Relaxed point defects in Ir13Al12Si16 (Pm-3m)

Each is one defect in a periodic cell, named by the atoms that it adds and removes. Nearby atoms may have rearranged, and its site needn't be the most stable one. Unless it was free, the lattice is the bulk crystal's, which may come from another functional.

One Ir vacancy (Al24Ir25Si32), relaxed in r2SCAN:
81
Lattice="8.5088 8.5088 0 8.5088 0 8.5088 -17.0176 -17.0176 -17.0176" pbc="T T T"
Si -15.62 -15.62 -15.62
Ir -12.763 -12.763 -15.6
Si -9.907 -9.907 -15.62
Si -14.175 -14.175 -14.175
Si -11.351 -11.351 -14.175
Ir -8.509 -8.509 -14.178
Si -11.422 -14.104 -14.104
Ir -12.763 -15.6 -12.763
Ir -9.926 -12.763 -12.763
Al -8.509 -10.624 -12.755
Al -6.394 -8.509 -12.755
Si -11.351 -14.175 -11.351
Si -11.422 -11.422 -11.422
Si -5.596 -5.596 -11.422
Ir -8.509 -8.509 -11.277
Al -8.509 -12.755 -10.624
Al -4.263 -8.509 -10.624
Si -10.015 -10.015 -10.015
Si -7.002 -10.015 -10.015
Si -7.002 -7.002 -10.015
Si -9.907 -15.62 -9.907
Ir -4.254 -4.254 -9.926
Ir -8.509 -14.178 -8.509
Al -6.394 -12.755 -8.509
Ir -8.509 -11.277 -8.509
Al -4.263 -10.624 -8.509
Ir -8.509 -8.509 -8.509
Ir -5.741 -8.509 -8.509
Ir -2.84 -8.509 -8.509
Al -4.263 -6.394 -8.509
Al -2.115 -4.246 -8.509
Si -1.398 -7.111 -7.111
Ir -4.254 -4.254 -7.091
Si -7.002 -10.015 -7.002
Si -7.002 -7.002 -7.002
Si -1.506 -1.506 -7.002
Al -4.263 -8.509 -6.394
Al 0 -4.246 -6.394
Si -2.843 -5.666 -5.666
Ir 0 0 -5.741
Si -5.596 -11.422 -5.596
Si -5.596 -5.596 -5.596
Si -2.913 -2.913 -5.596
Ir -4.254 -9.926 -4.254
Ir -4.254 -7.091 -4.254
Ir -1.417 -4.254 -4.254
Ir 1.417 -4.254 -4.254
Al 0 -2.115 -4.263
Al 2.115 0 -4.263
Al -2.115 -8.509 -4.246
Al 0 -6.394 -4.246
Si -2.913 -5.596 -2.913
Si -2.843 -2.843 -2.843
Si 2.843 -2.843 -2.843
Ir 0 0 -2.84
Si 2.843 2.843 -2.843
Al 0 -4.263 -2.115
Al 4.263 0 -2.115
Si -1.506 -7.002 -1.506
Si -1.398 -1.398 -1.398
Si 1.398 -1.398 -1.398
Si 1.398 1.398 -1.398
Ir 4.254 4.254 -1.417
Ir 0 -5.741 0
Al 2.115 -4.263 0
Ir 0 -2.84 0
Al 4.263 -2.115 0
Ir 2.84 0 0
Ir 5.741 0 0
Al 4.263 2.115 0
Al 6.394 4.246 0
Si 1.398 -1.398 1.398
Si 7.002 1.506 1.506
Al 4.263 0 2.115
Al 8.509 4.246 2.115
Si 2.843 -2.843 2.843
Al 6.394 0 4.246
Al 8.509 2.115 4.246
Ir 4.254 -1.417 4.254
Ir 9.926 4.254 4.254
Si 11.422 5.596 5.596
